Relaxed crystal structures

FeSbO3 (R-3), relaxed in r2SCAN+rVV10:
{"group": "R-3", "cell": {"a": 5.061, "c": 20.165}, "sites": [["Sb", "6c", 0, 0, 0.3976], ["Fe", "6c", 0, 0, 0.1668], ["O", "18f", 0.3337, 0.0074, 0.2216]]}

NiMnO3 (P21/m), relaxed in r2SCAN+rVV10:
{"group": "P2_1/m", "cell": {"a": 5.134, "b": 2.87, "c": 6.941, "beta": 95.05}, "sites": [["Ni", "2e", 0.7634, 0.25, 0.0268], ["Mn", "2e", 0.4108, 0.25, 0.3286], ["O", "2e", 0.1289, 0.25, 0.1451], ["O", "2e", 0.5629, 0.75, 0.1787], ["O", "2e", 0.7022, 0.25, 0.5249]]}

FeAsO3 (R-3), relaxed in r2SCAN+rVV10:
{"group": "R-3", "cell": {"a": 4.933, "c": 18.898}, "sites": [["As", "6c", 0, 0, 0.3976], ["Fe", "6c", 0, 0, 0.1668], ["O", "18f", 0.3339, -0.0095, 0.2253]]}

NiTeO3 (Pnma), relaxed in r2SCAN+rVV10:
{"group": "Pnma", "cell": {"a": 5.94, "b": 7.427, "c": 5.18}, "sites": [["Ni", "4b", 0, 0, 0.5], ["Te", "4c", 0.9809, 0.25, 0.9833], ["O", "4c", 0.0508, 0.25, 0.3439], ["O", "8d", 0.1803, 0.061, 0.8569]]}
